Relaxed structures from a DFT study of the aqueous oxidation of the Si-H bond of Si(GeH3)2(OH)-H (a cluster model of SiGe) by H2O2; 3 further explicit waters, multistep oxidation

They can include metastable forms and fragments. Learned potentials proposed many of the starting structures.

The reactants' complex (2 Ge, 16 H, 6 O and 1 Si atoms, singlet), relaxed in B3LYP-D4 in a continuum of water:
25
pbc="F F F"
O 0.043 -0.065 1.476
Si 0.902 1.356 1.306
Ge -0.701 3.129 1.368
Ge 2.13 1.39 -0.75
H 1.861 1.506 2.438
O -1.942 -2.259 -1.18
O -1.642 -3.226 -0.152
O 0.563 -1.78 -2.322
O -2.483 -0.184 0.401
O 0.918 -2.294 0.307
H 0.435 -0.902 1.103
H -1.535 3.094 2.666
H -1.671 3.011 0.174
H 0.005 4.498 1.284
H 2.907 2.718 -0.883
H 3.144 0.229 -0.839
H 1.173 1.279 -1.958
H -2.622 0.662 -0.054
H -0.707 -3.005 0.091
H -0.382 -1.881 -2.064
H 0.667 -0.84 -2.535
H -2.203 -1.449 -0.649
H -1.599 -0.096 0.833
H 1.039 -2.093 -0.656
H 1.697 -2.796 0.592

The products' complex (2 Ge, 16 H, 6 O and 1 Si atoms, singlet), relaxed in B3LYP-D4 in a continuum of water:
25
pbc="F F F"
O 1.008 0.789 0.487
Si 0.538 -0.743 0.04
Ge 2.104 -1.409 -1.644
Ge 0.427 -2.194 1.94
H -2.219 -0.035 0.613
O -2.734 0.447 1.301
O -1.011 -0.71 -0.568
O 0.739 2.527 -1.679
O -0.593 1.782 2.388
O -1.195 0.88 -2.72
H 0.485 1.206 1.231
H 3.532 -1.497 -1.065
H 1.736 -2.794 -2.214
H 2.123 -0.399 -2.812
H -0.612 -1.687 2.964
H 1.796 -2.274 2.648
H 0.026 -3.624 1.52
H -2.037 1.357 -2.768
H -1.153 -0.161 -1.392
H 1.561 2.505 -2.193
H 0.924 1.98 -0.881
H -3.104 -0.247 1.868
H -1.425 1.321 2.111
H -0.386 1.425 3.265
H -0.527 1.556 -2.44

An intermediate (2 Ge, 16 H, 6 O and 1 Si atoms, singlet), relaxed in B3LYP-D4 in a continuum of water:
25
pbc="F F F"
O 0.274 1.308 -1.106
Si 1.403 0.113 -0.578
Ge 1.121 -2.251 -0.968
Ge 3.136 0.744 0.959
H 2.277 0.279 -1.833
O 0.132 -0.14 0.86
O -0.251 1.115 1.508
O -2.152 -0.989 0.339
O -2.196 0.352 -1.854
O -2.943 0.569 2.275
H 0.617 1.865 -1.821
H 2.506 -2.858 -1.308
H 0.234 -2.489 -2.217
H 0.519 -3.12 0.163
H 3.483 2.254 0.862
H 2.863 0.459 2.457
H 4.449 0 0.6
H -2.304 -0.529 -0.562
H -0.372 1.696 0.726
H -1.143 -0.719 0.559
H -2.668 -0.462 1.029
H -2.094 -0.185 -2.656
H -1.302 0.743 -1.683
H -3.549 1.295 2.06
H -2.041 0.95 2.191

An intermediate (2 Ge, 16 H, 6 O and 1 Si atoms, singlet), relaxed in B3LYP-D4 in a continuum of water:
25
pbc="F F F"
O 0.618 0.708 -0.053
Si -0.029 -1.019 -0.852
Ge -1.906 0.152 -1.779
Ge 1.99 -1.075 -2.151
H -0.499 -2.413 -1.28
O 0.084 -0.94 1.93
O -0.144 -1.736 0.726
O -1.137 2.253 1.193
O 2.946 0.487 1.235
O -2.491 0.1 2.2
H 3.615 1.109 0.907
H -1.744 1.68 -1.954
H -3.166 -0.067 -0.903
H -2.24 -0.438 -3.172
H 2.733 0.269 -2.333
H 3.011 -2.068 -1.541
H 1.665 -1.615 -3.566
H 1.463 0.663 0.478
H 0.356 -1.64 2.55
H -1.749 1.571 1.568
H -1.653 2.713 0.513
H 2.896 0.658 2.189
H -0.029 1.293 0.447
H -2.962 -0.272 1.437
H -1.629 -0.372 2.212
